Relaxed structures: Si/Si0.71875Ge0.28125 on Si0.6875Ge0.3125(001)

Each layer is strained to the substrate's lattice, and an alloy is one quasirandom cell.

Bulk Si0.71875Ge0.28125, strained in its (001) plane (9 Ge and 23 Si atoms), relaxed in r2SCAN+rVV10:
32
Lattice="7.7782 0 0 0 7.7782 0 0 0 10.9526" pbc="T T T"
Ge 3.882 0.003 0.696
Si 0.014 3.909 0.715
Si 3.874 3.887 0.694
Si 0.007 7.757 0.717
Si 5.831 3.869 2.027
Si 5.854 0.02 2.059
Si 1.946 3.892 2.059
Si 1.924 7.775 2.091
Si 1.94 1.959 3.413
Si 5.838 1.952 3.41
Si 1.944 5.818 3.418
Ge 5.834 5.827 3.417
Si 0.004 1.973 4.761
Si 3.885 1.969 4.755
Si 0.027 5.805 4.782
Si 3.862 5.809 4.776
Ge 0.039 0.004 6.136
Ge 3.851 0 6.129
Si 3.902 3.889 6.129
Si 7.766 3.886 6.135
Ge 1.945 3.889 7.524
Si 5.834 3.894 7.477
Ge 5.83 7.773 7.524
Si 1.949 0 7.572
Si 1.965 1.932 8.904
Ge 5.812 1.982 8.903
Si 1.942 5.846 8.926
Ge 5.837 5.795 8.926
Ge 0.03 1.948 10.3
Si 3.86 1.972 10.278
Si 0.025 5.829 10.305
Si 3.865 5.807 10.284

A superlattice of the two layers (11 Ge and 85 Si atoms), relaxed in r2SCAN:
96
Lattice="7.7782 0 0 0 7.7782 0 0 0 32.5674" pbc="T T T"
Si 0.001 0.005 0.656
Si 3.887 0.007 0.659
Si 0.003 3.884 0.665
Si 3.886 3.882 0.657
Si 1.944 0.007 2.007
Si 5.834 0.001 2.003
Si 1.946 3.882 2.011
Si 5.832 3.888 2.004
Si 1.945 5.834 3.349
Si 5.833 5.834 3.35
Si 1.944 1.944 3.361
Si 5.833 1.944 3.352
Si 3.891 1.944 4.702
Si 7.776 1.944 4.702
Si 0 5.834 4.697
Si 3.889 5.834 4.697
Si 3.889 3.89 6.045
Si 7.777 3.89 6.046
Si 3.889 7.777 6.046
Si 7.777 7.777 6.046
Si 1.945 0 7.392
Si 1.945 3.889 7.392
Si 5.833 3.89 7.393
Si 5.833 7.777 7.393
Si 1.945 1.944 8.739
Si 5.833 1.944 8.739
Si 1.945 5.834 8.739
Si 5.833 5.834 8.739
Si 0 1.943 10.085
Si 3.889 1.945 10.088
Si -0.001 5.835 10.083
Si 3.889 5.833 10.087
Si 3.89 3.89 11.436
Si 7.777 3.89 11.425
Si 0 7.777 11.434
Si 3.889 7.777 11.435
Si 5.834 -0.001 12.782
Si 1.939 3.892 12.774
Si 5.839 3.89 12.778
Si 1.944 7.776 12.781
Si 1.94 1.948 14.118
Si 5.838 1.946 14.126
Si 1.94 5.831 14.13
Si 5.838 5.832 14.129
Si 0.005 1.942 15.476
Si 3.885 1.967 15.454
Si 3.89 5.812 15.465
Si 7.777 5.836 15.487
Si 0.005 0.006 16.837
Ge 3.884 0.005 16.836
Si 0 3.883 16.823
Si 3.889 3.884 16.823
Si 1.92 0.002 18.219
Si 5.859 0.026 18.195
Si 1.943 3.887 18.169
Si 5.835 3.863 18.166
Si 1.941 1.963 19.542
Si 1.939 5.815 19.537
Ge 5.84 5.828 19.548
Si 5.838 1.952 19.553
Si 0.007 1.975 20.898
Si 3.883 1.971 20.891
Si 0.031 5.804 20.917
Si 3.859 5.807 20.9
Ge 0.042 0.003 22.274
Si 3.901 3.892 22.263
Si 7.768 3.887 22.273
Ge 3.848 7.775 22.263
Si 5.833 3.895 23.614
Ge 1.946 3.89 23.665
Si 1.95 7.777 23.715
Ge 5.829 7.773 23.664
Si 1.967 1.933 25.047
Ge 5.811 1.986 25.046
Si 1.942 5.845 25.071
Ge 5.837 5.793 25.071
Ge 0.032 1.95 26.448
Si 3.859 1.975 26.426
Si 3.863 5.804 26.432
Si 0.026 5.827 26.453
Ge 3.883 0.003 27.792
Si 0.018 3.911 27.825
Si 3.87 3.887 27.802
Si 0.006 7.756 27.815
Si 5.83 3.87 29.132
Si 5.854 0.019 29.157
Si 1.947 3.893 29.182
Si 1.924 7.774 29.186
Si 1.94 1.945 30.523
Si 5.838 1.95 30.509
Si 1.946 5.833 30.535
Ge 5.832 5.829 30.521
Si 3.891 1.943 31.863
Si 7.776 1.949 31.871
Si 0.022 5.829 31.896
Si 3.867 5.835 31.898
